Relaxed structures: Cs2KInF4

In Cs2KInF4, every F atom was replaced by H or Cl. Each began in the structure of Cs2KInF4, and the atoms and the lattice relaxed within its symmetry.

Cs2KInF4 (Cm), relaxed in WC (SIESTA):
{"group": "Cm", "cell": {"a": 8.095, "b": 8.318, "c": 5.688, "beta": 90.36}, "sites": [["Cs", "4b", 0.0813, 0.2558, 0.8325], ["F", "2a", 0.3217, 0, 0.9393], ["F", "2a", 0.3374, 0.5, 0.8343], ["F", "4b", 0.1289, 0.1879, 0.3317], ["In", "2a", 0.3346, 0, 0.337], ["K", "2a", 0.3572, 0.5, 0.3323]]}

Cs2KInH4 (Cm), unstable to distortion according to a learned potential, relaxed in PBEsol (GPAW):
{"group": "Cm", "cell": {"a": 8.727, "b": 8.355, "c": 5.523, "beta": 90.24}, "sites": [["Cs", "4b", 0.4425, 0.2526, 0.1725], ["H", "2a", 0.1894, 0.5, 0.0398], ["H", "2a", 0.1919, 0, 0.1653], ["H", "4b", 0.2969, 0.3337, 0.6559], ["In", "2a", 0.1523, 0.5, 0.7003], ["K", "2a", 0.2161, 0, 0.6664]]}

Cs2KInH4 (Cm), unstable to distortion according to a learned potential, relaxed in HSE06 (VASP):
{"group": "Cm", "cell": {"a": 9.008, "b": 8.548, "c": 5.629, "beta": 90.61}, "sites": [["Cs", "4b", 0.0567, 0.2465, 0.8264], ["H", "2a", 0.3069, 0, 0.9622], ["H", "2a", 0.3071, 0.5, 0.8347], ["H", "4b", 0.2105, 0.1647, 0.3465], ["In", "2a", 0.3483, 0, 0.2952], ["K", "2a", 0.2745, 0.5, 0.3335]]}

Cs2KInH4 (Cm), unstable to distortion according to a learned potential, relaxed in WC (SIESTA):
{"group": "Cm", "cell": {"a": 8.641, "b": 8.426, "c": 5.53, "beta": 90.22}, "sites": [["Cs", "4b", 0.0571, 0.2482, 0.8275], ["H", "2a", 0.3082, 0.5, 0.8344], ["H", "2a", 0.3099, 0, 0.9581], ["H", "4b", 0.2006, 0.1666, 0.3443], ["In", "2a", 0.3497, 0, 0.3019], ["K", "2a", 0.2882, 0.5, 0.3334]]}

Cs2KInCl4 (Cm), relaxed in PBEsol (GPAW):
{"group": "Cm", "cell": {"a": 9.362, "b": 9.449, "c": 6.618, "beta": 93.45}, "sites": [["Cl", "2a", 0.3271, 0, 0.9411], ["Cl", "2a", 0.3355, 0.5, 0.8242], ["Cl", "4b", 0.1301, 0.2128, 0.3338], ["Cs", "4b", 0.0778, 0.2571, 0.8287], ["In", "2a", 0.3398, 0, 0.3548], ["K", "2a", 0.3532, 0.5, 0.3262]]}

Cs2KInCl4 (Cm), relaxed in HSE06 (VASP):
{"group": "Cm", "cell": {"a": 9.62, "b": 9.658, "c": 6.783, "beta": 91.96}, "sites": [["Cl", "2a", 0.1634, 0, 0.1749], ["Cl", "2a", 0.1696, 0.5, 0.0619], ["Cl", "4b", 0.3742, 0.2886, 0.6662], ["Cs", "4b", 0.4182, 0.2453, 0.168], ["In", "2a", 0.1661, 0.5, 0.6524], ["K", "2a", 0.1446, 0, 0.671]]}

Cs2KInCl4 (Cm), relaxed in WC (SIESTA):
{"group": "Cm", "cell": {"a": 9.401, "b": 9.409, "c": 6.646, "beta": 91.53}, "sites": [["Cl", "2a", 0.1622, 0, 0.1738], ["Cl", "2a", 0.169, 0.5, 0.0722], ["Cl", "4b", 0.3765, 0.2805, 0.6652], ["Cs", "4b", 0.4166, 0.2459, 0.1664], ["In", "2a", 0.1623, 0.5, 0.6498], ["K", "2a", 0.1488, 0, 0.6697]]}
